Relaxed structures from a DFT study of interstitial Li at the threading screw (c-type) dislocation in GaN (P63mc)

They can include metastable forms and reference structures, such as a clean host or a free molecule. Learned potentials proposed many of the starting structures, and made any amorphous part.

The defect in the dipole's cell (Ga336LiN336, charge +1), relaxed in r2SCAN:
673
Lattice="17.5781 -19.2567 2.5678 20.6375 19.2567 -2.5087 0 0 10.3674" pbc="T T T"
N 16.97 10.523 -1.355
N 15.384 13.283 -1.419
N 20.145 10.541 -1.252
N 23.314 10.563 -1.302
N 24.895 13.334 -1.29
N 18.56 13.292 -1.21
N 21.725 13.32 -1.167
N 20.122 16.076 -0.959
N 23.292 16.094 -0.994
Ga 13.749 8.686 -0.932
Ga 26.511 8.747 -0.868
Ga 15.347 11.434 -0.822
Ga 15.344 5.941 -0.667
Ga 24.913 5.994 -0.661
Ga 16.942 8.691 -0.695
Ga 23.325 8.729 -0.662
Ga 24.921 11.484 -0.726
Ga 20.136 8.708 -0.603
Ga 18.541 11.44 -0.634
Ga 21.731 11.466 -0.601
Ga 16.949 14.174 -0.605
Ga 18.54 5.957 -0.514
Ga 21.73 5.974 -0.51
Ga 20.132 14.202 -0.473
Ga 23.322 14.222 -0.512
Ga 16.953 3.209 -0.332
Ga 20.143 3.222 -0.279
Ga 23.323 3.242 -0.339
Ga 18.524 16.941 -0.262
N 4.243 3.238 -0.249
Ga 21.708 16.961 -0.231
Ga 12.196 0.462 0.018
Ga 15.384 0.467 -0.01
Ga 18.568 0.469 0.002
Ga 21.74 0.481 0.01
Ga 24.887 0.512 -0.014
N 7.491 3.226 0.057
N 32.846 3.257 0.135
N 9.26 0.388 0.234
Ga 2.632 2.287 0.236
Ga 23.381 -2.267 0.372
Ga 5.825 2.284 0.353
Ga 34.477 2.268 0.433
Ga 13.825 -2.279 0.484
N 9.049 5.941 0.495
N 31.24 5.978 0.537
Ga 26.557 -2.255 0.596
Ga 31.273 2.236 0.709
N 29.611 3.218 0.736
N 10.617 8.688 0.682
Ga 24.975 -5.028 0.768
N 8.944 -3.138 0.78
N 10.737 3.207 0.802
N 29.658 8.739 0.766
N 7.428 -5.915 0.927
Ga 12.244 -5.012 0.916
Ga 10.633 -2.237 0.94
Ga 9.048 2.381 0.869
Ga 7.391 5.026 0.869
Ga 32.888 5.056 0.932
N 12.22 5.934 0.962
N 28.073 5.969 0.977
N 13.792 8.681 1.024
N 31.394 -3.188 1.091
Ga 8.982 7.767 1.141
N 26.486 8.735 1.086
N 15.392 11.416 1.131
Ga 10.65 -7.753 1.159
Ga 28.143 -5.036 1.157
N 24.899 11.498 1.229
N 5.811 -3.159 1.316
N 15.372 5.91 1.289
N 24.908 5.953 1.294
N 16.966 8.673 1.259
N 23.316 8.718 1.292
N 18.563 11.436 1.32
N 16.999 14.161 1.349
Ga 29.739 -7.808 1.424
Ga 9.062 -4.974 1.371
N 13.799 3.13 1.432
N 26.511 3.166 1.367
Ga 10.581 5.016 1.384
Ga 29.718 5.033 1.381
N 18.554 5.925 1.44
N 21.734 5.941 1.444
N 20.143 8.693 1.35
N 21.728 11.474 1.352
N 23.309 14.252 1.443
Ga 7.474 -7.757 1.512
N 34.548 -3.208 1.473
Ga 29.715 -2.278 1.459
Ga 12.162 7.774 1.524
N 20.142 14.226 1.482
Ga 31.328 -5.061 1.647
N 16.973 3.16 1.625
N 23.337 3.18 1.618
Ga 28.114 7.815 1.575
Ga 13.755 10.516 1.627
N 7.159 -0.368 1.663
N 28.226 0.343 1.689
N 20.156 3.175 1.677
Ga 26.522 10.573 1.728
N 18.55 16.978 1.697
N 21.715 17 1.724
Ga 5.874 -5.025 1.788
N 4.162 -0.389 1.805
Ga 26.531 5.053 1.838
Ga 15.347 7.77 1.827
Ga 15.372 13.225 1.809
Ga 7.396 -2.249 1.89
N 1.026 -0.411 1.851
N 32.939 -0.447 1.907
N 36.083 -0.421 1.906
N 15.413 0.392 1.945
N 24.966 0.41 1.946
Ga 28.148 2.287 1.866
Ga 13.751 5.02 1.86
Ga 24.931 7.81 1.86
Ga 16.954 10.508 1.876
Ga 23.336 10.557 1.929
Ga 24.93 13.32 1.939
N 29.491 -0.365 2.025
N 12.249 0.286 1.974
N 18.588 0.416 1.957
N 21.773 0.423 1.967
Ga 12.228 2.215 2.05
Ga 18.546 7.78 1.989
Ga 21.741 7.797 2.002
Ga 20.149 10.529 1.981
Ga 18.563 13.247 2.024
Ga 32.931 -2.373 2.1
Ga 16.95 5.035 2.091
Ga 23.338 5.056 2.09
Ga 21.74 13.295 2.062
Ga 4.249 -2.278 2.187
N 2.614 2.351 2.192
Ga 20.146 5.046 2.16
Ga 23.325 16.055 2.234
N 15.398 -16.026 2.332
N 18.606 -16.023 2.26
N 17.017 -2.337 2.277
N 20.208 -2.327 2.257
N 23.408 -2.327 2.331
Ga 8.803 0.344 2.309
Ga 15.38 2.285 2.313
Ga 24.942 2.31 2.286
N 5.801 2.38 2.303
Ga 20.139 16.029 2.267
N 13.836 -2.361 2.435
Ga 18.563 2.297 2.393
Ga 21.751 2.306 2.394
N 34.442 2.337 2.394
N 17.001 -13.286 2.522
N 20.209 -13.286 2.516
N 18.614 -5.069 2.485
N 21.809 -5.067 2.527
N 18.609 -10.547 2.615
N 17.014 -7.807 2.639
N 20.212 -7.808 2.617
N 15.42 -5.077 2.589
N 26.633 -2.366 2.572
Ga 31.328 0.409 2.571
Ga 2.604 0.461 2.59
Ga 5.716 0.475 2.584
N 13.803 -13.269 2.705
N 23.421 -13.296 2.689
N 21.813 -10.551 2.683
N 15.41 -10.54 2.706
N 23.41 -7.81 2.747
N 25.002 -5.066 2.724
Ga 17.004 -0.453 2.698
Ga 26.546 -0.451 2.722
Ga 20.179 -0.447 2.699
Ga 23.36 -0.438 2.724
Ga 34.519 0.438 2.672
Ga 37.667 0.449 2.664
Ga 17.02 -16.975 2.815
N 13.815 -7.808 2.81
Ga 13.844 -0.459 2.752
N 8.962 2.27 2.826
N 31.234 2.3 2.764
N 7.419 5.057 2.823
N 25.011 -10.565 2.908
N 12.204 -10.526 2.943
N 12.232 -5.086 2.869
N 10.677 -2.42 2.901
N 32.846 5.059 2.884
N 26.592 -7.827 3.019
Ga 18.614 -3.2 2.977
Ga 21.796 -3.194 3.007
Ga 4.201 3.212 2.978
Ga 18.609 -14.22 3.072
Ga 21.792 -14.224 3.149
N 10.61 -7.764 3.116
N 28.177 -5.127 3.112
Ga 15.443 -3.206 3.069
Ga 10.716 -0.533 3.107
N 9.029 7.76 3.099
Ga 15.426 -14.22 3.159
Ga 20.202 -11.467 3.245
Ga 17.029 -5.954 3.209
Ga 20.206 -5.953 3.18
Ga 24.982 -3.185 3.172
Ga 17.02 -11.465 3.254
Ga 18.614 -8.71 3.263
Ga 21.793 -8.712 3.32
Ga 23.381 -5.953 3.301
N 9.009 -4.986 3.331
Ga 7.376 3.177 3.27
Ga 32.847 3.168 3.282
N 10.626 4.966 3.345
N 29.652 5.001 3.345
Ga 23.38 -11.476 3.399
Ga 13.837 -11.445 3.422
Ga 15.435 -8.706 3.358
N 29.782 -7.826 3.38
Ga 13.854 -5.965 3.394
Ga 12.301 -3.235 3.369
N 29.877 -2.62 3.388
Ga 24.965 -8.73 3.528
N 7.433 -7.749 3.469
N 12.203 7.745 3.482
N 28.073 7.794 3.53
Ga 12.241 -8.689 3.592
Ga 26.533 -5.99 3.588
N 31.413 -5.131 3.597
N 13.79 10.519 3.583
Ga 10.653 -11.447 3.722
Ga 10.655 -5.923 3.738
N 5.843 -4.977 3.746
Ga 28.137 -3.313 3.663
Ga 8.978 5.919 3.72
N 26.489 10.567 3.683
N 7.426 -2.168 3.849
N 27.997 2.25 3.836
N 13.796 4.981 3.817
N 26.469 5.037 3.792
Ga 31.288 5.952 3.757
N 15.378 7.757 3.783
N 24.9 7.801 3.814
N 16.967 10.527 3.83
N 15.378 13.291 3.763
Ga 9.063 -8.682 3.922
Ga 28.144 -8.734 3.853
Ga 29.695 3.158 3.95
N 18.555 7.774 3.942
Ga 10.571 8.688 3.911
N 20.142 10.546 3.934
N 23.315 10.561 3.882
N 24.894 13.33 3.894
Ga 29.741 -6.002 4.003
Ga 9.079 -3.159 3.984
N 33.035 -2.44 4.033
Ga 29.58 -0.86 3.964
N 12.241 2.174 3.994
Ga 10.563 3.134 3.995
N 16.968 5.007 4.045
N 23.311 5.036 4.043
N 21.729 7.79 3.954
Ga 29.701 8.73 3.992
N 18.547 13.305 3.979
N 21.722 13.321 4.017
N 4.253 -2.231 4.143
N 20.143 5.024 4.113
Ga 7.478 -5.922 4.155
N 24.885 2.28 4.237
Ga 12.153 5.924 4.19
Ga 28.109 5.969 4.183
N 20.111 16.082 4.223
N 23.288 16.094 4.19
Ga 31.367 -3.353 4.347
N 15.384 2.244 4.266
N 18.561 2.263 4.347
N 21.733 2.273 4.348
Ga 13.749 8.687 4.252
Ga 26.519 8.733 4.312
Ga 15.345 11.438 4.363
Ga 5.896 -3.172 4.542
N 31.337 -0.079 4.469
N 2.643 0.502 4.543
N 5.845 0.536 4.517
Ga 15.344 5.942 4.516
Ga 24.922 5.987 4.52
Ga 16.941 8.693 4.489
Ga 23.329 8.726 4.521
Ga 24.923 11.479 4.457
N 34.528 0.483 4.628
N 37.68 0.491 4.621
Ga 26.512 3.253 4.583
Ga 20.136 8.71 4.581
Ga 18.537 11.448 4.553
Ga 21.731 11.466 4.583
Ga 16.931 14.19 4.592
Ga 34.574 -3.328 4.722
N 13.775 -0.508 4.708
N 16.977 -0.491 4.652
N 20.158 -0.484 4.652
N 23.311 -0.482 4.677
N 26.387 -0.491 4.681
Ga 13.742 3.195 4.654
Ga 18.541 5.958 4.669
Ga 21.733 5.974 4.673
Ga 20.127 14.206 4.712
Ga 23.32 14.221 4.672
N 16.999 -16.918 4.774
Ga 23.327 3.241 4.842
N 18.599 -3.226 4.931
Ga 33.084 -0.708 4.889
Ga 7.504 -0.402 4.902
Ga 27.991 0.511 4.868
N 4.242 3.239 4.936
Ga 16.953 3.209 4.852
Ga 20.144 3.222 4.904
Ga 18.512 16.942 4.927
N 18.601 -14.175 5.026
N 15.392 -3.229 5.025
N 21.802 -3.226 4.964
Ga 4.258 -0.449 5.04
Ga 21.702 16.961 4.955
N 15.404 -14.184 5.114
N 21.798 -14.168 5.103
N 20.211 -5.965 5.134
N 25.008 -3.227 5.133
Ga 1.065 -0.465 5.081
Ga 36.116 -0.49 5.137
N 10.461 -0.404 5.088
N 17.005 -11.442 5.208
N 20.206 -11.439 5.198
N 18.609 -8.703 5.216
N 17.005 -5.964 5.163
Ga 12.195 0.461 5.202
Ga 15.383 0.466 5.173
Ga 18.566 0.469 5.186
Ga 21.734 0.482 5.195
Ga 24.873 0.512 5.168
N 7.491 3.227 5.241
N 15.404 -8.699 5.311
N 21.812 -8.708 5.274
N 13.795 -5.958 5.35
N 23.415 -5.97 5.258
N 12.165 -3.202 5.332
N 32.804 3.274 5.279
N 23.407 -11.454 5.353
N 13.803 -11.439 5.375
N 9.26 0.388 5.418
Ga 2.63 2.288 5.419
Ga 18.602 -16.05 5.488
N 12.199 -8.696 5.549
N 25.01 -8.727 5.485
N 26.607 -5.976 5.548
Ga 17.007 -2.282 5.507
Ga 20.193 -2.279 5.485
Ga 5.825 2.286 5.537
Ga 15.418 -16.06 5.564
N 28.215 -3.209 5.633
Ga 23.375 -2.268 5.557
Ga 34.442 2.267 5.612
Ga 20.195 -13.296 5.746
N 10.609 -11.462 5.68
N 10.589 -5.928 5.697
Ga 18.611 -5.032 5.715
Ga 13.824 -2.28 5.668
N 9.05 5.946 5.679
N 31.226 5.986 5.723
Ga 17.016 -13.298 5.751
Ga 18.61 -10.541 5.845
N 28.194 -8.738 5.81
Ga 20.205 -7.787 5.847
Ga 15.426 -5.032 5.82
Ga 21.795 -5.032 5.757
Ga 26.543 -2.245 5.774
Ga 13.839 -13.295 5.914
Ga 23.376 -13.306 5.917
Ga 15.429 -10.537 5.933
Ga 21.793 -10.545 5.913
N 9.02 -8.694 5.878
Ga 17.021 -7.784 5.869
N 29.542 3.268 5.922
N 10.619 8.699 5.867
N 29.651 8.745 5.949
Ga 13.834 -7.781 6.041
Ga 23.387 -7.792 5.977
N 29.783 -5.969 5.963
Ga 24.971 -5.028 5.953
N 8.944 -3.141 5.964
N 10.736 3.21 5.986
Ga 24.976 -10.563 6.138
N 7.428 -5.92 6.111
Ga 12.243 -5.015 6.1
Ga 10.632 -2.239 6.124
Ga 9.048 2.382 6.053
Ga 7.393 5.029 6.053
Ga 32.919 5.133 6.1
N 12.22 5.939 6.146
N 28.027 6.004 6.14
Ga 12.24 -10.533 6.168
N 13.791 8.692 6.208
Ga 10.649 -7.76 6.342
Ga 26.561 -7.801 6.251
N 31.348 -3.179 6.284
Ga 31.047 0.203 6.266
Ga 31.298 2.806 6.32
Ga 8.985 7.774 6.325
N 26.473 8.748 6.267
N 15.387 11.441 6.316
Ga 28.132 -5.037 6.351
N 16.963 8.683 6.442
N 24.894 11.503 6.411
N 5.809 -3.161 6.5
N 26.483 3.191 6.54
N 15.371 5.915 6.473
N 24.893 5.964 6.475
N 20.137 8.702 6.534
N 23.309 8.724 6.475
N 18.552 11.458 6.504
N 21.723 11.479 6.536
N 16.975 14.22 6.54
Ga 29.736 -7.808 6.609
Ga 9.061 -4.977 6.554
N 13.799 3.133 6.615
Ga 10.582 5.019 6.567
Ga 29.656 5.129 6.578
N 18.551 5.929 6.624
N 21.727 5.947 6.627
N 23.305 14.255 6.626
Ga 7.475 -7.763 6.695
N 34.507 -3.179 6.678
Ga 29.664 -2.326 6.702
Ga 12.162 7.78 6.708
N 20.137 14.235 6.664
Ga 31.322 -5.062 6.831
N 7.157 -0.369 6.846
N 28.181 0.39 6.834
N 16.972 3.162 6.809
N 23.329 3.185 6.8
Ga 28.098 7.841 6.76
Ga 13.755 10.529 6.811
N 32.806 -0.379 6.913
N 20.153 3.177 6.86
Ga 26.516 10.582 6.912
N 18.551 16.994 6.876
N 21.711 17.002 6.908
Ga 5.874 -5.027 6.972
N 1.012 -0.41 7.037
N 4.157 -0.39 6.99
Ga 13.75 5.022 7.043
Ga 26.508 5.071 7.03
Ga 15.346 7.775 7.011
Ga 24.923 7.819 7.045
Ga 15.363 13.255 6.997
Ga 7.394 -2.25 7.074
N 36.048 -0.415 7.096
N 29.452 -0.256 7.139
N 15.413 0.393 7.129
N 18.588 0.417 7.141
N 24.97 0.42 7.132
Ga 28.095 2.328 7.087
Ga 16.948 10.521 7.06
Ga 23.331 10.562 7.112
Ga 24.926 13.324 7.122
N 12.248 0.287 7.157
N 21.773 0.425 7.151
Ga 12.228 2.217 7.233
Ga 18.543 7.786 7.173
Ga 21.735 7.803 7.185
Ga 20.14 10.541 7.163
Ga 18.545 13.277 7.205
Ga 21.733 13.3 7.246
Ga 32.877 -2.301 7.29
Ga 16.948 5.037 7.274
Ga 20.142 5.049 7.344
Ga 23.33 5.062 7.274
N 18.6 -16.023 7.445
Ga 4.247 -2.279 7.371
N 20.21 -2.326 7.441
N 2.611 2.35 7.375
Ga 23.322 16.057 7.417
N 15.376 -16.031 7.525
N 17.018 -2.336 7.461
N 23.414 -2.323 7.516
Ga 8.802 0.343 7.493
Ga 15.38 2.286 7.496
Ga 24.929 2.32 7.472
N 5.799 2.379 7.486
Ga 20.13 16.036 7.453
N 13.836 -2.36 7.619
Ga 18.562 2.298 7.577
Ga 21.747 2.309 7.578
N 34.406 2.351 7.578
N 17.002 -13.287 7.706
N 20.21 -13.285 7.7
N 18.617 -5.068 7.668
N 21.814 -5.064 7.711
N 18.61 -10.546 7.798
N 17.016 -7.805 7.821
N 20.215 -7.806 7.8
N 15.42 -5.076 7.773
N 26.647 -2.335 7.753
Ga 2.598 0.461 7.774
Ga 5.713 0.474 7.768
N 13.819 -13.251 7.871
N 23.423 -13.292 7.874
N 15.415 -10.534 7.886
N 21.815 -10.548 7.867
N 23.415 -7.803 7.932
N 25.012 -5.053 7.908
Ga 13.844 -0.458 7.935
Ga 17.004 -0.452 7.881
Ga 20.18 -0.446 7.883
Ga 23.362 -0.434 7.907
Ga 26.542 -0.435 7.93
Ga 34.485 0.437 7.855
Ga 37.654 0.452 7.854
Ga 17.012 -16.975 7.997
N 13.815 -7.807 7.994
N 8.962 2.27 8.009
N 7.42 5.057 8.006
N 25.016 -10.554 8.093
N 12.203 -10.524 8.125
N 12.232 -5.085 8.052
N 10.677 -2.419 8.084
N 31.23 2.6 8.138
N 32.875 5.161 8.052
N 26.605 -7.797 8.207
Ga 18.616 -3.199 8.16
Ga 21.801 -3.192 8.191
Ga 4.199 3.211 8.162
Ga 15.428 -14.219 8.342
Ga 18.61 -14.22 8.255
Ga 21.793 -14.221 8.333
N 10.609 -7.762 8.299
N 28.209 -5.038 8.31
Ga 15.444 -3.205 8.253
Ga 10.715 -0.532 8.29
N 9.03 7.761 8.282
Ga 17.022 -11.464 8.438
Ga 20.204 -11.465 8.428
Ga 18.617 -8.708 8.446
Ga 17.031 -5.953 8.392
Ga 20.209 -5.951 8.364
Ga 24.999 -3.173 8.355
Li 32.031 0.938 8.416
Ga 15.438 -8.701 8.54
Ga 21.798 -8.709 8.504
Ga 23.39 -5.946 8.485
N 9.008 -4.985 8.515
Ga 7.375 3.177 8.453
N 10.626 4.967 8.529
N 29.616 5.101 8.525
Ga 23.385 -11.47 8.583
Ga 13.845 -11.427 8.604
N 29.785 -7.799 8.565
Ga 13.855 -5.963 8.577
Ga 12.302 -3.234 8.552
N 29.932 -2.374 8.644
Ga 32.937 3.333 8.576
Ga 24.976 -8.715 8.712
N 7.43 -7.745 8.652
N 12.204 7.745 8.666
N 28.061 7.824 8.715
Ga 12.241 -8.684 8.775
Ga 26.562 -5.949 8.771
N 31.41 -5.069 8.781
N 13.792 10.517 8.766
Ga 10.649 -11.429 8.908
Ga 10.655 -5.921 8.921
N 5.841 -4.976 8.93
Ga 28.204 -3.198 8.879
Ga 8.978 5.919 8.904
Ga 31.285 5.993 8.95
N 26.485 10.578 8.867
Ga 28.15 -8.72 9.037
N 7.426 -2.169 9.032
N 27.977 2.294 9.015
N 13.796 4.981 9.001
N 26.461 5.057 8.983
N 15.378 7.756 8.966
N 24.895 7.809 8.998
Ga 9.061 -8.675 9.106
N 18.556 7.772 9.125
N 21.728 7.79 9.137
Ga 10.572 8.688 9.094
Ga 29.749 -5.97 9.19
Ga 9.078 -3.158 9.168
N 32.994 -2.236 9.238
Ga 29.891 -0.485 9.181
N 12.241 2.175 9.177
Ga 10.563 3.134 9.179
Ga 29.628 3.274 9.163
N 16.968 5.007 9.228
N 23.307 5.038 9.227
Ga 29.697 8.745 9.178
Ga 7.476 -5.92 9.338
N 4.251 -2.231 9.326
N 20.142 5.023 9.297
N 15.384 2.245 9.45
N 24.88 2.284 9.423
Ga 12.153 5.923 9.373
Ga 28.089 6.009 9.39
Ga 31.387 -3.279 9.525
N 18.561 2.263 9.531
N 21.731 2.273 9.532
Ga 5.894 -3.171 9.725
N 2.64 0.501 9.726
N 5.844 0.535 9.7
N 16.978 -0.49 9.836
N 20.161 -0.483 9.836
N 34.485 0.484 9.817
N 37.67 0.493 9.805
Ga 13.742 3.195 9.838
Ga 26.501 3.263 9.776
Ga 34.526 -3.236 9.888
N 13.776 -0.507 9.891
N 23.321 -0.479 9.859
N 26.417 -0.483 9.884
N 16.992 -16.917 9.954
N 18.601 -3.224 10.115
N 21.806 -3.224 10.147
Ga 7.504 -0.402 10.085
Ga 28.047 0.484 10.073
N 31.335 0.479 10.071
N 18.601 -14.176 10.209
N 15.393 -3.227 10.209
Ga 4.256 -0.449 10.223
N 15.402 -14.177 10.297
N 21.798 -14.169 10.286
N 17.008 -5.959 10.346
N 20.213 -5.964 10.318
N 25.016 -3.224 10.315
Ga 1.057 -0.464 10.264
Ga 32.901 -0.516 10.312
Ga 36.089 -0.481 10.315
N 10.461 -0.403 10.271
N 17.007 -11.439 10.391
N 20.207 -11.439 10.381
N 18.61 -8.701 10.399
N 23.418 -5.968 10.441
N 23.408 -11.453 10.537
N 15.41 -8.688 10.493
N 21.814 -8.707 10.458
N 13.797 -5.953 10.533
N 12.166 -3.2 10.515
N 13.816 -11.407 10.557
Ga 15.417 -16.057 10.743
Ga 18.6 -16.05 10.672
N 12.201 -8.683 10.731
N 25.013 -8.725 10.667
N 26.615 -5.97 10.727
Ga 17.008 -2.281 10.69
Ga 20.195 -2.278 10.669
N 28.245 -3.195 10.821
Ga 17.02 -13.297 10.936
Ga 20.196 -13.296 10.93
N 10.609 -11.43 10.862
N 10.59 -5.923 10.88
Ga 18.613 -5.03 10.899
Ga 21.797 -5.031 10.94
Ga 18.612 -10.54 11.029
N 28.197 -8.737 10.994
Ga 20.206 -7.786 11.031
Ga 15.428 -5.03 11.004
Ga 23.376 -13.306 11.1
Ga 13.868 -13.245 11.12
Ga 15.44 -10.52 11.121
Ga 21.794 -10.545 11.096
N 9.019 -8.682 11.061
Ga 17.026 -7.779 11.053
N 29.794 -5.968 11.145
Ga 13.837 -7.775 11.225
Ga 23.389 -7.792 11.16
Ga 24.977 -10.562 11.32
Ga 12.244 -10.517 11.355
Ga 26.563 -7.8 11.431
